Relaxed structures: amorphous Al67B33 oxynitride with 38% N

A learned potential made each cell by melting and quenching, and DFT then relaxed it at 0 K.

A cell of the glass, with its volume free (Al31B15N22O36), relaxed in r2SCAN+rVV10:
104
Lattice="10.404 0 0 0 10.404 0 0 0 10.404" pbc="T T T"
B 2.268 8.534 0.062
B 0.089 7.118 0.237
O 6.794 10.106 0.231
Al 8.593 5.194 0.302
O 3.577 8.758 0.549
B 4.641 7.926 0.615
Al 7.578 2.833 0.661
Al 2.681 3.991 0.711
Al 5.595 5.403 0.657
N 1.431 7.558 0.758
B 0.654 0.343 0.878
O 9.264 3.559 0.91
O 9.603 6.468 0.995
O 9.708 10.108 1.076
N 7.031 4.549 1.216
Al 3.368 1.124 1.595
N 1.803 0.065 1.689
N 1.791 5.245 1.678
B 1.87 6.632 1.778
O 5.452 8.216 1.826
O 3.032 2.853 2.05
O 7.161 1.847 2.065
Al 6.268 9.919 2.074
N 4.989 0.769 2.32
O 5.28 5.945 2.417
B 5.863 1.883 2.658
Al 9.31 3.426 2.674
Al 9.212 10.367 2.801
B 5.419 7.223 2.919
B 1.59 4.601 2.975
O 2.315 7.246 3.03
Al 1.682 9.167 2.989
Al 6.649 4.617 3.141
O 9.699 1.643 3.172
O 0.597 3.718 3.224
N 7.601 9.732 3.272
N 5.497 3.014 3.491
O -0.001 9.271 3.525
N 8.365 4.542 3.73
Al 3.563 3.186 3.832
N 2.541 4.916 4.029
B 2.766 6.328 4.106
O 5.476 7.556 4.2
Al 0.443 2.215 4.428
O 2.209 2.102 4.524
O 2.183 9.493 4.618
B 7.504 9.722 4.686
O 5.931 5.069 4.897
Al 9.225 4.846 5.299
Al 0.237 9.62 5.26
Al 5.76 3.37 5.357
N 3.206 6.765 5.416
O 6.377 9.999 5.416
O 8.701 9.47 5.509
O 9.818 3.176 5.578
Al 5.084 6.402 5.598
O 4.062 3.175 5.666
O 0.204 0.896 5.756
N 0.29 6.025 5.805
Al 2.67 8.46 5.928
Al 2.622 2.406 6.229
Al 2.011 5.416 6.156
B 0.02 7.262 6.391
N 0.902 8.447 6.629
O 8.29 5.193 6.749
Al 9.536 1.927 6.755
O 1.678 3.758 6.794
N 6.536 3.054 6.983
N 3.869 9.353 6.996
Al 5.671 9.688 6.962
O 8.025 1.091 7.124
O 9.193 7.528 7.075
Al 8.308 9.127 7.236
B 3.231 0.059 7.345
B 6.834 1.739 7.346
N 5.321 5.969 7.449
N 2.59 1.189 7.58
Al 6.823 4.76 7.593
N 6.736 8.645 7.948
O 5.834 0.84 7.951
O 2.376 5.68 8.082
Al 9.038 6.086 8.156
O 10.214 2.453 8.297
Al 1.075 4.259 8.417
Al 0.454 8.766 8.427
O 9.361 9.752 8.593
Al 6.273 7.093 8.683
Al 4.008 5.669 8.753
O 10.042 4.963 9.019
N 7.501 5.773 9.167
Al 2.235 1.656 9.316
O 10.184 7.433 9.342
O 1.884 9.173 9.345
B 9.96 1.832 9.507
O 1.949 3.387 9.644
Al 5.623 0.779 9.735
O 8.592 1.629 9.903
O 6.098 2.498 10.009
N 0.656 1.188 10.146
B 4.739 2.869 10.098
N 4.934 6.896 10.093
Al 8.532 10.268 10.098
N 3.933 1.591 10.154
N 4.334 4.274 10.181

A cell of the glass, with its volume free (Al31B15N22O36), relaxed in r2SCAN+rVV10:
104
Lattice="10.226 0 0 0 10.226 0 0 0 10.226" pbc="T T T"
O 5.347 1.424 0.245
Al 4.267 8.076 0.234
Al 1.175 7.315 0.257
N 8.217 10.207 0.324
Al 5.644 3.224 0.401
O 0.138 3.395 0.406
Al 9.985 9.766 0.35
O 2.676 4.705 0.541
B 5.319 6.052 0.464
N 5.6 9.297 0.514
O 5.937 4.933 0.746
O 2.555 8.312 0.672
B 4.955 0.31 1.016
N 7.5 3.101 1.083
B 2.864 3.652 1.421
Al 8.738 6.42 1.386
Al 8.07 1.385 1.538
O 4.187 3.221 1.535
O 4.554 6.728 1.466
B 0.522 2.761 1.583
O 0.263 6.683 1.62
Al 7.165 9.211 1.636
N 3.869 0.282 1.985
O 7.749 7.631 2.033
O 9.833 1.796 2.066
N 1.785 3.028 2.145
N 0.472 9.397 2.092
Al 2.411 9.292 2.156
B 7.414 3.965 2.254
O 8.524 4.909 2.47
N 7.102 0.431 2.717
B 3.346 0.968 3.117
Al 3.779 6.453 3.214
Al 0.662 7.734 3.181
Al 4.682 3.462 3.295
N 6.462 3.84 3.278
Al 0.336 0.644 3.382
O 3.413 4.732 3.405
N 2.559 7.81 3.36
O 2.212 0.241 3.634
N 3.698 2.084 3.983
Al 2.108 3.281 4.002
Al 8.879 5.288 4.199
O 0.002 6.422 4.262
Al 7.377 0.04 4.397
O 0.599 2.178 4.357
O 9.203 0.053 4.588
B 6.442 4.367 4.609
O 4.787 6.628 4.724
Al 2.599 8.764 4.983
O 0.767 8.874 4.984
N 7.267 5.49 5.05
O 6.841 8.679 5.071
O 5.504 3.766 5.394
Al 6.427 7.045 5.426
Al 4.46 1.381 5.473
N 6.217 0.85 5.57
N 1.725 4.154 5.643
B 9.879 9.507 5.577
O 3.913 9.831 5.679
Al 0.165 2.979 5.859
N 9.304 4.497 5.861
Al 0.628 5.642 5.852
O 2.902 7.28 6.111
B 4.204 6.594 6.159
Al 5.597 9.367 6.33
B 8.03 5.221 6.431
B 6.738 1.159 6.869
O 4.112 5.385 6.949
N 5.367 7.502 6.898
N 9.517 9.502 6.932
O 4.019 2.349 6.951
O 7.507 2.252 7.003
Al 2.405 3.165 7.049
O 8.24 6.59 7.008
N 0.96 1.963 7.192
Al 5.306 4.083 7.193
O 0.541 6.841 7.158
N 7.124 4.596 7.547
Al 2.13 7.385 7.731
O 1.912 9.25 7.707
Al 0.601 0.256 7.759
B 7.899 3.338 7.77
Al 9.328 7.893 7.823
N 6.144 0.289 7.911
B 4.915 7.404 8.279
B 3.119 9.472 8.382
N 9.009 3.249 8.573
Al 7.284 6.291 8.638
N 3.739 8.177 8.629
Al 4.827 1.469 8.672
O 1.964 3.823 8.685
O 3.427 0.451 8.845
O 7.732 8.08 8.785
Al 0.407 2.546 8.928
O 5.225 3.233 8.858
O 1.893 6.213 9.227
Al 6.997 9.608 9.319
N 5.513 6.648 9.36
O 0.491 0.791 9.491
B 2.189 4.886 9.53
O 0.06 8.262 9.507
O 8.429 5.71 10.025
Al 8.703 3.949 10.158

A cell of the glass, with its volume free (Al28B14N20O33), relaxed in r2SCAN+rVV10:
95
Lattice="9.9806 0 0 0 9.9806 0 0 0 9.9806" pbc="T T T"
O 2.414 0.615 0.101
N 3.931 3.702 0.165
Al 8.523 0.232 0.378
B 9.591 5.569 0.64
O 0.206 9.892 0.701
O 7.919 8.585 0.825
N 8.396 1.94 0.899
Al 6.84 5.339 0.891
O 8.406 6.371 1.011
O 1.672 7.874 0.956
O 4.634 9.476 1.064
O 1.556 2.689 1.286
N 0.743 5.715 1.431
Al 1.185 0.971 1.719
B 0.895 7.147 1.736
Al 4.293 4.025 1.9
O 5.336 5.596 1.922
Al 1.256 4.154 2.234
O 7.789 4.321 2.216
Al 8.204 7.693 2.444
O 5.099 2.664 2.475
Al 8.587 2.531 2.576
B 5.224 6.861 2.551
Al 4.009 9.253 2.592
O 2.886 4.61 2.837
N 6.348 7.623 2.841
O 0.051 7.718 2.788
N 2.445 0.163 2.909
O 9.913 1.239 3.032
O 3.929 7.312 2.954
B 8.625 4.812 3.202
B 6.45 8.927 3.448
N 9.783 3.973 3.487
O 7.86 9.175 3.552
Al 5.666 1.77 3.8
N 5.352 9.813 3.845
Al 3.097 6.001 3.899
O 8.31 5.96 3.889
B 1.655 9.904 3.92
N 7.51 1.88 3.99
Al 8.914 0.478 4.258
Al 0.349 7.704 4.645
N 1.503 6.278 4.833
N 0.861 9.496 4.935
Al 0.455 4.619 5.116
O 4.903 2.585 5.237
B 7.779 2.239 5.351
N 4.177 5.485 5.381
Al 4.892 9.478 5.643
Al 8.065 6.26 5.668
O 8.926 7.74 5.671
B 5.111 6.519 5.77
O 4.819 7.806 5.807
O 8.746 1.272 5.874
Al 5.564 4.136 5.953
N 7.377 3.415 6.059
N 1.788 3.866 6.062
O 6.367 5.952 6.079
O 3.402 0.351 6.18
Al 2.493 5.55 6.289
Al 1.701 0.025 6.557
O 5.909 0.598 6.559
N 9.192 5.071 6.626
Al 4.49 1.775 6.811
B 8.476 3.817 6.906
O 1.182 1.696 7.041
B 1.677 3.011 7.138
Al 9.487 1.132 7.517
O 4.746 3.67 7.535
N 0.595 9.354 7.833
O 8.921 2.89 7.912
N 2.061 6.134 8.017
Al 6.6 0.145 8.132
Al 0.048 5.967 8.161
B 9.295 8.806 8.242
O 2.118 3.355 8.415
B 3.089 7.131 8.515
N 8.376 9.955 8.477
O 4.128 1.447 8.59
N 5.532 8.776 8.605
O 2.876 8.483 8.739
O 6.584 1.798 8.826
Al 3.45 4.82 8.752
N 4.349 6.508 8.769
N 9.046 7.49 8.778
B 5.502 7.416 8.972
Al 5.314 2.958 9.155
Al 4.113 9.699 9.428
Al 7.932 2.858 9.451
O 9.452 4.855 9.486
O 6.651 6.81 9.634
Al 1.409 9.12 9.626
O 6.674 4.091 9.68
Al 2.682 2.35 9.8
B 7.986 7.467 9.855

A cell of the glass, with its volume free (Al29B14N21O33), relaxed in r2SCAN+rVV10:
97
Lattice="10.1867 0 0 0 10.1867 0 0 0 10.1867" pbc="T T T"
Al 9.193 9.771 -0.001
N 2.555 5.659 0.075
N 5.457 2.097 0.197
B 6.405 3.245 0.238
B 1.312 2.991 0.613
O 8.899 8.058 0.577
Al 4.13 9 0.701
O 0.01 3.305 0.786
O 0.939 7.256 0.939
Al 6.636 0.814 1.142
Al 3.712 1.785 1.187
O 6.641 4.122 1.218
O 10.172 0.119 1.33
B 9.831 7.319 1.347
N 2.326 2.981 1.642
O 5.472 9.739 1.618
Al 3.383 5.719 1.735
N 3.714 7.576 1.824
N 8.106 0.899 2.29
B 6.157 4.77 2.34
B 9.373 0.197 2.486
N 9.482 6.622 2.536
N 4.799 4.942 2.628
O 3.509 0.922 2.739
B 1.783 3.803 2.749
B 8.328 5.967 2.85
B 4.295 7.984 2.933
O 5.976 1.614 2.988
N 2.107 5.144 2.989
N 7.26 5.279 3.22
B 7.201 1.085 3.343
Al 4.937 0.176 3.514
Al 0.89 6.329 3.58
O 1.06 2.975 3.736
N 9.698 9.713 3.712
Al 2.491 1.836 3.86
N 4.619 8.571 4.085
Al 4.123 4.647 4.301
O 1.686 7.772 4.368
O 7.156 0.374 4.524
O 3.564 2.969 4.707
Al 0.933 9.341 4.695
O 10.141 5.367 4.756
O 2.129 0.434 4.887
Al 0.05 3.609 5.13
Al 7.254 4.763 5.094
Al 3.328 7.781 5.148
Al 8.627 9.749 5.194
N 8.422 3.325 5.291
O 4.771 0.738 5.35
O 3.588 6.074 5.367
N 5.526 4.355 5.659
B 9.476 6.105 5.793
N 8.11 6.209 5.857
O 9.073 1.137 6.043
B 8.088 2.204 6.027
Al 5.055 2.602 6.023
O 7.346 8.978 6.231
Al 6.25 0.189 6.251
O 0.014 9.192 6.339
Al 3.162 0.543 6.418
O 1.054 3.719 6.586
O 3.33 8.813 6.632
O 0.267 6.612 6.651
N 6.876 1.852 6.818
Al 4.51 5.448 6.801
Al 7.328 7.364 6.996
Al 10.186 0.695 7.338
N 1.732 1.062 7.442
N 4.001 2.119 7.44
N 5.565 6.883 7.463
Al 2.319 2.911 7.648
Al 1.091 5.332 7.671
Al 0.02 8.014 7.832
Al 4.6 8.427 7.821
N 2.958 4.864 7.872
O 5.386 10.009 7.878
N 8.468 7.773 8.402
Al 7.587 1.675 8.536
O 9.345 1.908 8.468
O 9.969 4.846 8.697
O 1.289 7.091 8.744
Al 4.618 1.188 8.867
O 0.255 9.722 8.902
Al 1.758 0.678 9.232
B 3.388 5.143 9.223
Al 5.573 6.535 9.33
Al 9.35 3.471 9.445
O 1.724 2.513 9.515
O 7.477 3.194 9.486
O 4.755 5.026 9.529
O 4.508 7.987 9.512
B 8.091 7.408 9.679
O 7.615 0.36 9.793
B 1.582 6.651 10.023
N 3.357 0.359 10.084
O 7.062 6.691 10.166

A cell of the glass, with its volume free (Al30B15N21O36), relaxed in r2SCAN+rVV10:
102
Lattice="10.2456 0 0 0 10.2456 0 0 0 10.2456" pbc="T T T"
O 8.424 2.468 0.156
Al 6.358 6.572 0.191
O 0.481 6.114 0.327
B 2.721 8.955 0.299
N 6.403 8.417 0.432
B 9.375 6.81 0.535
N 4.083 9.605 0.492
B 5.295 2.025 0.611
O 3.209 5.537 0.593
Al 1.522 4.708 0.925
B 5.209 8.858 1.122
Al 7.984 9.222 1.187
N 9.345 7.98 1.263
O 5.682 5.577 1.465
N 2.01 8.803 1.51
Al 0.305 9.398 1.644
N 4.834 2.532 1.714
O 7.877 4.176 1.669
O 9.004 0.438 1.827
Al 8.905 2.569 1.838
O 0.221 3.563 1.898
Al 4.077 5.271 2.226
Al 3.405 9.486 2.384
N 4.972 8.59 2.511
O 2.405 4.673 2.557
Al 6.868 5.098 2.819
B 5.005 2.76 3.079
B 5.451 7.426 3.17
O 7.72 9.123 3.182
Al 1.091 3.928 3.382
N 6.778 6.908 3.354
O 8.402 2.003 3.516
O 5.306 4.135 3.502
O 4.395 6.542 3.641
Al 8.813 0.233 3.653
B 7.795 7.822 3.681
N 0.334 9.82 3.697
O 3.114 0.292 3.794
O 1.491 2.484 4.231
O 8.011 4.675 4.172
N 4.911 1.976 4.255
Al 1.469 0.724 4.558
B 4.109 0.91 4.623
Al 7.973 3.06 4.792
N 8.782 7.557 4.819
Al 0.267 8.368 4.804
N 0.479 4.903 4.876
B 1.653 5.75 5.123
N 1.609 7.187 5.129
Al 9.027 5.697 5.183
O 2.832 5.111 5.36
Al 4.204 6.191 5.412
O 8.503 0 5.571
Al 5.117 3.374 5.569
O 5.987 8.758 5.696
Al 0.816 3.13 5.819
O 3.925 0.47 5.936
O 9.276 2.89 5.991
O 6.801 3.094 6.048
B 2.419 8.038 5.962
Al 7.709 8.677 5.988
O 0.84 1.268 6.159
O 5.268 5.122 6.332
O 1.685 9.162 6.328
N 3.812 7.775 6.391
B 4.997 8.758 6.618
Al 9.372 1.054 6.742
N 3.901 2.785 6.779
O 8.426 5.361 6.823
B 3.655 1.433 6.93
Al 8.092 3.584 7.355
O 1.273 3.534 7.497
O 7.711 7.963 7.625
O 8.184 1.812 7.829
O 0.069 7.116 8.017
N 5.156 9.147 8.034
Al 1.638 9.946 8.014
O 10.07 10.167 7.985
Al 5.443 4.818 8.094
Al 8.714 6.543 8.134
N 2.975 1.049 8.229
Al 2.889 3.042 8.31
Al 3.875 7.613 8.351
O 2.708 6.086 8.585
B 0.591 3.759 8.691
O 6.951 4.108 8.691
O 9.524 4.04 8.757
Al 6.827 8.882 8.882
Al 4.418 0.248 9.135
O 4.079 4.136 9.054
N 5.042 6.349 9.117
Al 1.306 7.007 9.175
N 2.375 8.566 9.155
B 9.594 10.079 9.316
Al 7.52 1.417 9.383
B 3.735 5.51 9.504
N 8.174 9.951 9.595
N 5.718 1.444 9.711
O 1.522 3.618 9.713
N 8.224 6.187 9.975
Al 8.16 4.258 10.103
O 0.361 10.164 10.19

A cell of the glass, with its volume free (Al29B14N21O33), relaxed in r2SCAN+rVV10:
97
Lattice="9.9536 0 0 0 9.9536 0 0 0 9.9536" pbc="T T T"
Al 1.291 1.416 0.054
N 9.409 1.554 0.062
N 6.764 0.702 0.208
Al 9.533 5.349 0.247
O 4.097 9.604 0.364
O 5.33 3.796 0.512
Al 4.471 7.771 0.531
N 7.653 5.786 0.634
O 8.865 8.586 0.597
B 4.05 4.248 0.703
Al 1.758 6.921 1.003
B 3.514 0.37 1.383
N 2.494 1.345 1.431
Al 6.743 4.24 1.419
Al 7.605 7.496 1.384
Al 8.057 1.23 1.463
O 1.133 8.5 1.457
B 9.876 9.027 1.535
Al 5.793 9.901 1.52
O 5.99 8.159 1.559
O 0.414 5.783 1.806
O 7.858 2.961 1.931
O 3.488 4.35 1.943
O 3.384 7.192 1.912
O 4.302 0.134 2.535
N 9.363 9.948 2.542
B 2.253 1.942 2.717
O 6.777 0.691 2.802
O 7.99 7.146 3.107
N 6.153 4.496 3.159
B 9.791 1.161 3.337
N 0.972 2.039 3.282
Al 4.367 3.91 3.398
Al 0.05 5.766 3.53
O 3.397 2.258 3.625
Al 3.689 7.672 3.637
Al 7.548 3.237 3.752
Al 6.634 6.139 3.842
O 8.85 4.46 3.999
Al 9.033 8.63 4.078
Al 3.84 0.585 4.2
O 0.315 7.358 4.171
O 5.379 7.419 4.177
N 8.782 1.726 4.287
O 1.304 4.691 4.3
O 2.792 9.154 4.294
Al 0.238 3.279 4.434
Al 6.959 0.704 4.568
O 2.742 6.84 4.83
O 4.108 4.64 4.98
O 6.546 2.439 5.109
O 5.209 0.337 5.245
Al 1.536 8.181 5.304
N 7.676 9.051 5.301
Al 2.488 5.249 5.449
N 0.166 9.481 5.512
N 6.831 5.975 5.735
Al 6.343 7.862 5.726
Al 9.638 1.223 5.915
O 0.362 2.816 6.189
Al 5.205 5.103 6.324
B 8.02 5.396 6.365
B 8.817 9.162 6.424
O 7.838 3.953 6.747
N 9.336 5.812 6.718
Al 6.479 2.629 6.884
Al 4.859 9.905 6.995
N 2.146 4.586 7.146
N 1.402 7.343 7.092
N 3.088 0.078 7.216
O 8.623 0.613 7.229
O 4.972 3.55 7.209
B 9.863 7.124 7.173
N 5.445 8.252 7.22
Al 0.336 4.261 7.262
O 4.261 6.152 7.402
N 8.97 8.206 7.557
O 5.85 1.186 7.817
Al 3.362 3.543 8.047
B 5.124 7.139 7.993
B 2.25 0.807 8.051
Al 2.211 8.622 8.11
B 7.822 4.047 8.265
Al 2.42 6.049 8.274
O 6.932 5.143 8.389
O 2.396 2.116 8.595
Al 9.268 9.648 8.746
N 1.207 0.032 8.791
N 7.443 2.64 8.756
N 9.288 3.97 8.892
B 6.608 1.443 9.013
B 8.809 2.606 9.281
N 5.612 6.873 9.339
O 2.98 7.503 9.34
B 6.697 5.984 9.44
O 3.307 4.561 9.512
O 1.001 6.115 9.481
